Relaxed structures from a DFT study of Ga on Ag's site at the intrinsic stacking fault on (111) in Ag (Fm-3m)

They can include metastable forms, forms that only their symmetry keeps from distorting, and reference structures, such as a clean host or a free molecule. Many lattices were held, and may come from another functional. Learned potentials proposed many of the starting structures, and made any amorphous part.

A periodic cell with the fault and a point defect at one site (131 Ag and 1 Ga atoms), relaxed in r2SCAN:
132
Lattice="8.7106 -5.0291 0 0 10.0582 0 0 0 26.1051" pbc="T T T"
Ag 5.808 -3.353 2.361
Ag 1.452 -0.838 2.359
Ag 4.355 -0.838 2.362
Ag 7.26 -0.838 2.361
Ag 0 1.676 2.359
Ag 2.904 1.676 2.359
Ag 5.806 1.676 2.361
Ag 1.452 4.191 2.362
Ag 4.354 4.191 2.361
Ag 7.259 4.191 2.362
Ag 0 6.706 2.361
Ag 2.904 6.706 2.361
Ag 7.26 -4.191 4.735
Ag 2.903 -1.675 4.735
Ag 5.809 -1.677 4.734
Ag 1.452 0.838 4.731
Ag 4.354 0.838 4.735
Ag 7.259 0.838 4.731
Ag 0.001 3.351 4.735
Ag 2.903 3.351 4.735
Ag 5.805 3.352 4.734
Ag 1.452 5.869 4.734
Ag 4.355 5.867 4.731
Ag 0.001 8.383 4.735
Ag 4.357 -2.516 7.101
Ag 7.263 -2.517 7.112
Ag 0.002 0.001 7.111
Ag 2.902 0.001 7.111
Ag 5.809 0 7.101
Ag 1.452 2.512 7.111
Ag 4.351 2.512 7.112
Ag 7.257 2.513 7.101
Ag -0.001 5.031 7.101
Ag 2.904 5.031 7.101
Ag 5.805 5.029 7.101
Ag 1.452 7.548 7.112
Ag 1.452 -0.826 9.497
Ag 4.367 -0.845 9.467
Ag 7.265 -0.84 9.475
Ag 0.011 1.67 9.497
Ag 2.893 1.67 9.497
Ag 5.803 1.672 9.475
Ag 8.709 1.682 9.475
Ag 1.452 4.204 9.467
Ag 4.35 4.19 9.475
Ag 7.247 4.184 9.467
Ag 2.905 6.711 9.475
Ag 5.811 6.701 9.475
Ag 7.276 -4.196 11.85
Ag 2.899 -1.659 11.85
Ag 5.811 -1.679 11.85
Ga 1.452 0.838 11.854
Ag 4.338 0.833 11.85
Ag 7.259 0.838 11.85
Ag 0.013 3.34 11.85
Ag 2.891 3.34 11.85
Ag 5.803 3.351 11.85
Ag 1.452 5.872 11.85
Ag 4.355 5.867 11.85
Ag 0.004 8.399 11.85
Ag 5.81 -3.355 14.229
Ag 1.452 -0.828 14.211
Ag 4.365 -0.844 14.237
Ag 7.262 -0.84 14.229
Ag 0.009 1.671 14.211
Ag 2.895 1.671 14.211
Ag 5.804 1.674 14.229
Ag 1.452 4.202 14.237
Ag 4.352 4.189 14.229
Ag 7.249 4.185 14.237
Ag 0 6.709 14.229
Ag 2.904 6.709 14.229
Ag 7.262 -4.19 16.6
Ag 2.901 -1.675 16.6
Ag 5.809 -1.678 16.607
Ag 1.452 0.838 16.6
Ag 4.352 0.84 16.6
Ag 7.259 0.838 16.605
Ag 0 3.35 16.6
Ag 2.903 3.35 16.6
Ag 5.805 3.352 16.607
Ag 1.452 5.87 16.607
Ag 4.355 5.867 16.605
Ag 0.003 8.384 16.6
Ag 4.354 -2.514 18.974
Ag 7.26 -2.515 18.976
Ag 0 0 18.975
Ag 2.903 0 18.975
Ag 5.806 0.001 18.974
Ag 1.452 2.514 18.975
Ag 4.354 2.514 18.976
Ag 7.26 2.515 18.974
Ag 0 5.028 18.974
Ag 2.904 5.028 18.974
Ag 5.808 5.03 18.974
Ag 1.452 7.545 18.976
Ag 5.807 -3.353 21.347
Ag 1.452 -0.838 21.35
Ag 4.355 -0.838 21.348
Ag 7.259 -0.838 21.347
Ag 0 1.676 21.35
Ag 2.903 1.676 21.35
Ag 5.807 1.676 21.347
Ag 1.452 4.19 21.348
Ag 4.355 4.191 21.347
Ag 7.26 4.191 21.348
Ag 0 6.706 21.347
Ag 2.904 6.706 21.347
Ag 7.259 -4.191 23.721
Ag 2.904 -1.676 23.721
Ag 5.807 -1.677 23.72
Ag 1.452 0.838 23.721
Ag 4.355 0.838 23.721
Ag 7.259 0.838 23.72
Ag 0 3.353 23.721
Ag 2.903 3.353 23.721
Ag 5.807 3.353 23.72
Ag 1.452 5.868 23.72
Ag 4.355 5.867 23.72
Ag 0 8.382 23.721
Ag 4.355 -2.514 26.093
Ag 7.259 -2.515 26.093
Ag 0 0 26.093
Ag 2.904 0 26.093
Ag 5.807 0 26.093
Ag 1.452 2.515 26.093
Ag 4.355 2.514 26.093
Ag 7.259 2.515 26.093
Ag 0 5.029 26.093
Ag 2.903 5.029 26.093
Ag 5.807 5.029 26.093
Ag 1.452 7.544 26.093

A periodic cell with the fault and a point defect at one site (131 Ag and 1 Ga atoms), relaxed in r2SCAN:
132
Lattice="8.7106 -5.0291 0 0 10.0582 0 0 0 26.1051" pbc="T T T"
Ag 5.807 -3.353 2.36
Ag 1.452 -0.838 2.362
Ag 4.355 -0.838 2.362
Ag 7.26 -0.839 2.362
Ag 0.001 1.677 2.362
Ag 2.904 1.676 2.357
Ag 5.806 1.677 2.362
Ag 1.452 4.19 2.362
Ag 4.355 4.19 2.362
Ag 7.258 4.191 2.362
Ag 0 6.705 2.36
Ag 2.904 6.706 2.362
Ag 2.904 -1.673 4.736
Ag 5.808 -1.678 4.73
Ag 1.453 0.839 4.734
Ag 4.354 0.839 4.734
Ag 7.261 0.838 4.73
Ag 0.003 3.351 4.736
Ag 2.904 3.351 4.734
Ag 5.804 3.351 4.736
Ag 8.71 3.351 4.73
Ag 1.451 5.869 4.73
Ag 4.356 5.869 4.73
Ag 7.257 5.867 4.73
Ag 4.356 -2.51 7.104
Ag 7.262 -2.517 7.104
Ag 2.904 0.01 7.117
Ag 5.815 -0.004 7.096
Ag 1.461 2.509 7.117
Ag 4.346 2.509 7.117
Ag 7.255 2.512 7.104
Ag 0.004 5.027 7.104
Ag 2.904 5.038 7.096
Ag 5.803 5.027 7.104
Ag 8.703 5.025 7.096
Ag 1.451 7.548 7.104
Ag 5.807 -3.353 9.474
Ag 1.459 -0.825 9.475
Ag 4.348 -0.825 9.475
Ag 7.259 -0.838 9.475
Ag 0.015 1.676 9.475
Ga 2.904 1.676 9.476
Ag 5.792 1.676 9.475
Ag 1.46 4.178 9.475
Ag 4.347 4.178 9.475
Ag 7.259 4.191 9.475
Ag 0 6.705 9.474
Ag 2.904 6.706 9.475
Ag 7.262 -4.189 11.849
Ag 5.804 -1.674 11.849
Ag 1.46 0.843 11.838
Ag 4.347 0.843 11.838
Ag 7.256 0.84 11.849
Ag 2.904 3.343 11.838
Ag 1.452 5.864 11.849
Ag 4.355 5.864 11.849
Ag 0.003 8.384 11.849
Ag 8.704 -1.672 11.857
Ag 5.814 3.357 11.857
Ag 2.904 8.374 11.857
Ag 5.807 -3.353 14.23
Ag 1.451 -0.836 14.227
Ag 4.356 -0.836 14.227
Ag 7.258 -0.838 14.232
Ag 0.002 1.675 14.227
Ag 2.904 1.676 14.229
Ag 5.805 1.675 14.227
Ag 1.454 4.19 14.227
Ag 4.353 4.19 14.227
Ag 7.26 4.192 14.232
Ag 0 6.705 14.23
Ag 2.904 6.704 14.232
Ag 7.259 -4.19 16.605
Ag 2.904 -1.676 16.603
Ag 5.806 -1.676 16.605
Ag 1.452 0.838 16.605
Ag 4.355 0.838 16.605
Ag 7.259 0.839 16.605
Ag 0.001 3.352 16.603
Ag 2.904 3.353 16.605
Ag 5.806 3.352 16.603
Ag 1.451 5.867 16.605
Ag 4.356 5.867 16.605
Ag 0.001 8.382 16.605
Ag 4.355 -2.514 18.976
Ag 7.259 -2.515 18.976
Ag 0.001 0 18.977
Ag 2.904 0 18.977
Ag 5.807 0 18.977
Ag 1.452 2.515 18.977
Ag 4.355 2.515 18.977
Ag 7.258 2.514 18.976
Ag 0 5.029 18.976
Ag 2.904 5.028 18.977
Ag 5.807 5.029 18.976
Ag 1.452 7.544 18.976
Ag 5.807 -3.353 21.348
Ag 1.452 -0.838 21.349
Ag 4.355 -0.838 21.349
Ag 7.259 -0.838 21.348
Ag 0 1.676 21.349
Ag 2.904 1.676 21.349
Ag 5.807 1.676 21.349
Ag 1.452 4.191 21.349
Ag 4.355 4.191 21.349
Ag 7.259 4.191 21.348
Ag 0 6.705 21.348
Ag 2.904 6.706 21.348
Ag 7.259 -4.191 23.721
Ag 2.904 -1.676 23.721
Ag 5.807 -1.676 23.721
Ag 1.452 0.838 23.722
Ag 4.355 0.838 23.722
Ag 7.259 0.838 23.721
Ag 0 3.353 23.721
Ag 2.904 3.353 23.722
Ag 5.807 3.353 23.721
Ag 1.452 5.867 23.721
Ag 4.355 5.867 23.721
Ag 0 8.382 23.721
Ag 4.355 -2.514 26.094
Ag 7.259 -2.515 26.094
Ag 0 0 26.094
Ag 2.904 -0.001 26.093
Ag 5.807 0 26.094
Ag 1.451 2.515 26.093
Ag 4.356 2.515 26.093
Ag 7.258 2.514 26.094
Ag 0 5.029 26.094
Ag 2.904 5.029 26.094
Ag 5.807 5.029 26.094
Ag 1.452 7.544 26.094

A periodic cell with the fault and a point defect at one site (131 Ag and 1 Ga atoms), relaxed in r2SCAN:
132
Lattice="8.7106 -5.0291 0 0 10.0582 0 0 0 26.1051" pbc="T T T"
Ag 5.81 -3.354 2.364
Ag 1.45 -0.837 2.362
Ag 4.357 -0.838 2.359
Ag 7.258 -0.837 2.359
Ag 0 1.675 2.362
Ag 2.901 1.675 2.364
Ag 5.806 1.675 2.359
Ag 1.453 4.193 2.359
Ag 4.353 4.191 2.359
Ag 7.26 4.192 2.362
Ag 0 6.709 2.364
Ag 2.905 6.704 2.359
Ag 7.268 -4.196 4.745
Ag 2.911 -1.681 4.724
Ag 5.811 -1.678 4.733
Ag 1.443 0.833 4.745
Ag 4.352 0.835 4.733
Ag 7.258 0.843 4.733
Ag 5.799 3.348 4.724
Ag 0 3.362 4.724
Ag 2.899 3.351 4.733
Ag 1.452 5.872 4.733
Ag 4.359 5.865 4.733
Ag 0 8.392 4.745
Ag 4.355 -2.515 7.103
Ag 7.267 -2.528 7.103
Ga 0 0 7.103
Ag 2.888 0 7.103
Ag 5.807 0 7.103
Ag 1.444 2.501 7.103
Ag 4.355 2.514 7.103
Ag 7.267 2.528 7.103
Ag 0 5.029 7.103
Ag 2.904 5.029 7.103
Ag 5.823 5.029 7.103
Ag 1.444 7.557 7.103
Ag 5.799 -3.348 9.482
Ag 1.443 -0.833 9.462
Ag 4.352 -0.836 9.474
Ag 7.259 -0.843 9.474
Ag 0 1.666 9.462
Ag 2.911 1.681 9.482
Ag 5.811 1.678 9.474
Ag 1.452 4.187 9.474
Ag 4.359 4.193 9.474
Ag 7.268 4.196 9.462
Ag 0 6.697 9.482
Ag 2.9 6.707 9.474
Ag 7.26 -4.192 11.848
Ag 2.901 -1.675 11.846
Ag 1.45 0.837 11.848
Ag 0 3.35 11.846
Ag 5.81 3.354 11.846
Ag 0 8.383 11.848
Ag 5.806 -1.675 11.851
Ag 4.357 0.838 11.851
Ag 7.258 0.837 11.851
Ag 2.905 3.354 11.851
Ag 1.453 5.866 11.851
Ag 4.354 5.867 11.851
Ag 5.808 -3.353 14.229
Ag 1.452 -0.838 14.229
Ag 4.355 -0.838 14.229
Ag 7.259 -0.838 14.229
Ag 0 1.676 14.229
Ag 2.902 1.676 14.229
Ag 5.807 1.677 14.229
Ag 1.452 4.191 14.229
Ag 4.356 4.191 14.229
Ag 7.259 4.191 14.229
Ag 0 6.707 14.229
Ag 2.903 6.706 14.229
Ag 7.259 -4.191 16.606
Ag 2.903 -1.676 16.604
Ag 5.807 -1.676 16.605
Ag 1.452 0.838 16.606
Ag 4.355 0.838 16.605
Ag 7.259 0.839 16.605
Ag 0 3.352 16.604
Ag 2.903 3.353 16.605
Ag 5.808 3.353 16.604
Ag 1.452 5.868 16.605
Ag 4.356 5.867 16.605
Ag 0 8.382 16.606
Ag 4.355 -2.515 18.977
Ag 7.259 -2.515 18.977
Ag 0 0 18.977
Ag 2.903 0 18.977
Ag 5.807 0 18.976
Ag 1.451 2.514 18.977
Ag 4.355 2.514 18.977
Ag 7.259 2.515 18.977
Ag 0 5.029 18.977
Ag 2.904 5.029 18.976
Ag 5.808 5.029 18.977
Ag 1.452 7.544 18.977
Ag 5.807 -3.353 21.349
Ag 1.452 -0.838 21.35
Ag 4.355 -0.838 21.349
Ag 7.259 -0.838 21.349
Ag 0 1.676 21.35
Ag 2.903 1.676 21.349
Ag 5.807 1.676 21.349
Ag 1.452 4.191 21.349
Ag 4.355 4.191 21.349
Ag 7.259 4.191 21.35
Ag 0 6.706 21.349
Ag 2.903 6.705 21.349
Ag 7.258 -4.191 23.721
Ag 2.903 -1.676 23.722
Ag 5.808 -1.677 23.722
Ag 1.452 0.839 23.721
Ag 4.355 0.838 23.722
Ag 7.259 0.839 23.722
Ag 0 3.353 23.722
Ag 2.903 3.353 23.722
Ag 5.807 3.353 23.722
Ag 1.452 5.868 23.722
Ag 4.356 5.867 23.722
Ag 0 8.381 23.721
Ag 4.356 -2.515 26.095
Ag 7.259 -2.515 26.095
Ag 0 0 26.09
Ag 2.903 0 26.095
Ag 5.807 0 26.094
Ag 1.452 2.514 26.095
Ag 4.355 2.514 26.095
Ag 7.259 2.515 26.095
Ag 0 5.03 26.095
Ag 2.904 5.029 26.094
Ag 5.808 5.029 26.095
Ag 1.451 7.544 26.095

A periodic cell with the fault and a point defect at one site (131 Ag and 1 Ga atoms), relaxed in r2SCAN:
132
Lattice="8.7106 -5.0291 0 0 10.0582 0 0 0 26.1051" pbc="T T T"
Ag 2.904 0.01 0.001
Ag 1.461 2.509 0.001
Ag 4.347 2.509 0.001
Ag 5.807 -3.353 2.36
Ag 1.46 -0.825 2.36
Ag 4.348 -0.825 2.36
Ag 7.259 -0.838 2.36
Ag 0.015 1.676 2.36
Ga 2.904 1.676 2.36
Ag 5.792 1.676 2.36
Ag 1.459 4.178 2.36
Ag 4.348 4.178 2.36
Ag 7.259 4.191 2.36
Ag 0 6.705 2.36
Ag 2.904 6.705 2.36
Ag 7.262 -4.188 4.73
Ag 5.803 -1.675 4.73
Ag 8.703 -1.672 4.739
Ag 1.461 0.843 4.719
Ag 4.347 0.843 4.719
Ag 7.255 0.841 4.73
Ag 2.904 3.343 4.719
Ag 5.815 3.357 4.739
Ag 1.451 5.863 4.73
Ag 4.356 5.863 4.73
Ag 0.004 8.384 4.73
Ag 2.904 8.373 4.739
Ag 7.257 -2.515 7.104
Ag 0.003 0.002 7.099
Ag 2.904 0.002 7.101
Ag 5.804 0.002 7.099
Ag 8.71 0.001 7.104
Ag 1.453 2.514 7.101
Ag 4.354 2.514 7.101
Ag 7.261 2.515 7.104
Ag 2.904 5.026 7.099
Ag 5.808 5.031 7.104
Ag 1.451 7.542 7.104
Ag 4.356 7.542 7.104
Ag 5.807 -3.353 9.474
Ag 1.452 -0.837 9.473
Ag 4.355 -0.837 9.473
Ag 7.258 -0.838 9.473
Ag 0.001 1.676 9.473
Ag 2.904 1.676 9.477
Ag 5.806 1.676 9.473
Ag 1.452 4.19 9.473
Ag 4.355 4.19 9.473
Ag 7.259 4.191 9.473
Ag 0 6.705 9.474
Ag 2.904 6.705 9.473
Ag 7.26 -4.19 11.849
Ag 5.806 -1.676 11.849
Ag 7.258 0.839 11.849
Ag 1.452 5.867 11.849
Ag 4.355 5.867 11.849
Ag 0.001 8.382 11.849
Ag 2.904 -1.676 11.85
Ag 1.451 0.838 11.851
Ag 4.356 0.838 11.851
Ag 0 3.353 11.85
Ag 2.904 3.353 11.851
Ag 5.807 3.353 11.85
Ag 5.807 -3.353 14.229
Ag 1.452 -0.838 14.23
Ag 4.355 -0.838 14.23
Ag 7.259 -0.838 14.23
Ag 0 1.676 14.23
Ag 2.904 1.676 14.229
Ag 5.807 1.676 14.23
Ag 1.452 4.191 14.23
Ag 4.355 4.191 14.23
Ag 7.259 4.191 14.23
Ag 0 6.705 14.229
Ag 2.904 6.706 14.23
Ag 7.259 -4.191 16.606
Ag 2.904 -1.676 16.606
Ag 5.807 -1.676 16.606
Ag 1.452 0.838 16.606
Ag 4.355 0.838 16.606
Ag 7.259 0.838 16.606
Ag 0 3.353 16.606
Ag 2.904 3.353 16.606
Ag 5.807 3.353 16.606
Ag 1.452 5.867 16.606
Ag 4.355 5.867 16.606
Ag 0 8.382 16.606
Ag 4.355 -2.514 18.978
Ag 7.259 -2.515 18.978
Ag 0 0 18.978
Ag 2.904 -0.001 18.977
Ag 5.807 0 18.978
Ag 1.451 2.515 18.977
Ag 4.356 2.515 18.977
Ag 7.258 2.514 18.978
Ag 0 5.029 18.978
Ag 2.904 5.029 18.978
Ag 5.807 5.029 18.978
Ag 1.452 7.544 18.978
Ag 5.807 -3.353 21.35
Ag 2.904 1.676 21.347
Ag 0 6.705 21.35
Ag 1.452 -0.838 21.351
Ag 4.355 -0.838 21.351
Ag 7.259 -0.839 21.351
Ag 0.001 1.677 21.351
Ag 5.806 1.677 21.351
Ag 1.452 4.19 21.351
Ag 4.355 4.19 21.351
Ag 7.258 4.191 21.351
Ag 2.904 6.706 21.351
Ag 2.904 -1.673 23.725
Ag 5.808 -1.678 23.72
Ag 1.453 0.839 23.724
Ag 4.354 0.839 23.724
Ag 7.261 0.838 23.72
Ag 0.003 3.351 23.725
Ag 2.904 3.351 23.724
Ag 5.804 3.351 23.725
Ag 8.71 3.351 23.72
Ag 1.451 5.869 23.72
Ag 4.356 5.869 23.72
Ag 7.257 5.867 23.72
Ag 4.356 -2.51 26.094
Ag 7.262 -2.517 26.094
Ag 5.815 -0.004 26.085
Ag 7.255 2.512 26.094
Ag 0.004 5.027 26.094
Ag 2.904 5.038 26.085
Ag 5.803 5.027 26.094
Ag 8.703 5.025 26.085
Ag 1.451 7.548 26.094

A periodic cell with the fault and a point defect at one site (131 Ag and 1 Ga atoms), relaxed in r2SCAN:
132
Lattice="8.7106 -5.0291 0 0 10.0582 0 0 0 26.1051" pbc="T T T"
Ag 1.443 -0.833 2.346
Ag 0 1.666 2.346
Ag 7.268 4.196 2.346
Ag 5.799 -3.348 2.367
Ag 4.352 -0.836 2.359
Ag 7.258 -0.843 2.359
Ag 2.912 1.681 2.367
Ag 5.811 1.678 2.359
Ag 1.452 4.186 2.359
Ag 4.359 4.194 2.359
Ag 0 6.696 2.367
Ag 2.899 6.707 2.359
Ag 7.26 -4.192 4.728
Ag 2.901 -1.675 4.726
Ag 5.806 -1.675 4.732
Ag 1.45 0.837 4.728
Ag 4.357 0.838 4.732
Ag 7.258 0.837 4.732
Ag 0 3.349 4.726
Ag 2.904 3.354 4.732
Ag 5.81 3.354 4.726
Ag 1.453 5.866 4.732
Ag 4.353 5.867 4.732
Ag 0 8.383 4.728
Ag 4.355 -2.514 7.101
Ag 7.259 -2.515 7.101
Ag 0 0 7.105
Ag 2.903 0 7.101
Ag 5.807 0 7.102
Ag 1.451 2.514 7.101
Ag 4.356 2.515 7.101
Ag 7.259 2.515 7.101
Ag 0 5.028 7.101
Ag 2.904 5.029 7.102
Ag 5.808 5.029 7.101
Ag 1.452 7.544 7.101
Ag 5.807 -3.353 9.474
Ag 1.452 -0.838 9.475
Ag 4.355 -0.838 9.474
Ag 7.259 -0.839 9.474
Ag 0 1.677 9.475
Ag 2.903 1.676 9.474
Ag 5.808 1.677 9.474
Ag 1.452 4.19 9.474
Ag 4.356 4.191 9.474
Ag 7.258 4.191 9.475
Ag 0 6.706 9.474
Ag 2.903 6.706 9.474
Ag 7.259 -4.191 11.85
Ag 1.452 0.838 11.85
Ag 0 8.382 11.85
Ag 2.903 -1.676 11.85
Ag 5.807 -1.677 11.85
Ag 4.355 0.838 11.85
Ag 7.259 0.838 11.85
Ag 0 3.352 11.85
Ag 2.904 3.353 11.85
Ag 5.808 3.353 11.85
Ag 1.452 5.867 11.85
Ag 4.355 5.867 11.85
Ag 5.808 -3.353 14.23
Ag 1.452 -0.838 14.231
Ag 4.355 -0.838 14.231
Ag 7.259 -0.838 14.231
Ag 0 1.676 14.231
Ag 2.903 1.676 14.23
Ag 5.807 1.677 14.231
Ag 1.452 4.191 14.231
Ag 4.355 4.191 14.231
Ag 7.259 4.191 14.231
Ag 0 6.706 14.23
Ag 2.904 6.706 14.231
Ag 7.258 -4.191 16.606
Ag 2.903 -1.676 16.607
Ag 5.808 -1.677 16.607
Ag 1.452 0.838 16.606
Ag 4.355 0.838 16.607
Ag 7.259 0.839 16.607
Ag 0 3.353 16.607
Ag 2.903 3.352 16.607
Ag 5.807 3.353 16.607
Ag 1.452 5.868 16.607
Ag 4.356 5.867 16.607
Ag 0 8.381 16.606
Ag 4.356 -2.515 18.98
Ag 7.259 -2.515 18.98
Ag 0 0 18.975
Ag 2.903 0 18.98
Ag 5.807 0 18.978
Ag 1.452 2.514 18.98
Ag 4.355 2.514 18.98
Ag 7.259 2.515 18.98
Ag 0 5.03 18.98
Ag 2.904 5.029 18.978
Ag 5.808 5.029 18.98
Ag 1.451 7.544 18.98
Ag 4.357 -0.838 21.348
Ag 7.258 -0.837 21.348
Ag 5.806 1.675 21.348
Ag 1.453 4.193 21.348
Ag 4.353 4.191 21.348
Ag 2.904 6.704 21.348
Ag 5.81 -3.354 21.354
Ag 1.45 -0.837 21.352
Ag 0 1.675 21.352
Ag 2.901 1.675 21.354
Ag 7.26 4.192 21.352
Ag 0 6.709 21.354
Ag 7.268 -4.196 23.734
Ag 2.912 -1.681 23.713
Ag 5.811 -1.678 23.722
Ag 1.443 0.833 23.734
Ag 4.352 0.836 23.722
Ag 7.258 0.843 23.722
Ag 5.799 3.348 23.713
Ag 0 3.362 23.713
Ag 2.899 3.351 23.722
Ag 1.452 5.872 23.722
Ag 4.359 5.865 23.722
Ag 0 8.392 23.734
Ag 4.355 -2.515 26.093
Ag 7.267 -2.528 26.093
Ga 0 0 26.093
Ag 2.888 0 26.093
Ag 5.807 0 26.093
Ag 1.444 2.501 26.093
Ag 4.355 2.515 26.093
Ag 7.267 2.528 26.093
Ag 0 5.029 26.093
Ag 2.904 5.029 26.093
Ag 5.823 5.029 26.093
Ag 1.444 7.558 26.093
